Relaxed crystal structures

V7Ir (I4/mmm), relaxed in r2SCAN:
{"group": "I4/mmm", "cell": {"a": 4.209, "c": 11.919}, "sites": [["V", "2a", 0, 0, 0], ["V", "4e", 0, 0, 0.2461], ["V", "8g", 0, 0.5, 0.1265], ["Ir", "2b", 0, 0, 0.5]]}

V6CrIr (I4/mmm), relaxed in r2SCAN:
{"group": "I4/mmm", "cell": {"a": 4.179, "c": 11.948}, "sites": [["Cr", "2a", 0, 0, 0], ["V", "4e", 0, 0, 0.2477], ["V", "8g", 0, 0.5, 0.1257], ["Ir", "2b", 0, 0, 0.5]]}

V6TcRu (I4/mmm), relaxed in r2SCAN:
{"group": "I4/mmm", "cell": {"a": 4.203, "c": 11.991}, "sites": [["Tc", "2a", 0, 0, 0], ["V", "4e", 0, 0, 0.2497], ["V", "8g", 0, 0.5, 0.1258], ["Ru", "2b", 0, 0, 0.5]]}

V6ReFe (I4/mmm), relaxed in r2SCAN:
{"group": "I4/mmm", "cell": {"a": 4.182, "c": 11.974}, "sites": [["Re", "2a", 0, 0, 0], ["V", "4e", 0, 0, 0.2502], ["V", "8g", 0, 0.5, 0.1246], ["Fe", "2b", 0, 0, 0.5]]}

V6WRu (I4/mmm), relaxed in r2SCAN:
{"group": "I4/mmm", "cell": {"a": 4.234, "c": 12.043}, "sites": [["W", "2a", 0, 0, 0], ["V", "4e", 0, 0, 0.2473], ["V", "8g", 0, 0.5, 0.1263], ["Ru", "2b", 0, 0, 0.5]]}

Ti3NbTc4 (I4/mmm), relaxed in r2SCAN:
{"group": "I4/mmm", "cell": {"a": 4.402, "c": 12.453}, "sites": [["Ti", "2a", 0, 0, 0], ["Ti", "4e", 0, 0, 0.2487], ["Tc", "8g", 0, 0.5, 0.1256], ["Nb", "2b", 0, 0, 0.5]]}

V6TcRh (I4/mmm), relaxed in r2SCAN:
{"group": "I4/mmm", "cell": {"a": 4.203, "c": 12.017}, "sites": [["Tc", "2a", 0, 0, 0], ["V", "4e", 0, 0, 0.2498], ["V", "8g", 0, 0.5, 0.1278], ["Rh", "2b", 0, 0, 0.5]]}

V6ReTc (I4/mmm), relaxed in r2SCAN:
{"group": "I4/mmm", "cell": {"a": 4.224, "c": 12.029}, "sites": [["Tc", "2a", 0, 0, 0], ["V", "4e", 0, 0, 0.2512], ["V", "8g", 0, 0.5, 0.125], ["Re", "2b", 0, 0, 0.5]]}

V4Mo3Tc (R-3m), relaxed in r2SCAN:
{"group": "R-3m", "cell": {"a": 4.306, "c": 21.081}, "sites": [["Tc", "3a", 0, 0, 0], ["V", "6c", 0, 0, 0.1242], ["Mo", "6c", 0, 0, 0.2503], ["V", "6c", 0, 0, 0.3743], ["Mo", "3b", 0, 0, 0.5]]}

V4Mo3Tc (Pmmm), relaxed in r2SCAN:
{"group": "Pmmm", "cell": {"a": 4.854, "b": 4.856, "c": 4.921}, "sites": [["Tc", "1a", 0, 0, 0], ["Mo", "1h", 0.5, 0.5, 0.5], ["V", "2j", 0.2514, 0, 0.5], ["V", "2o", 0.5, 0.2456, 0], ["Mo", "2r", 0, 0.5, 0.2493]]}
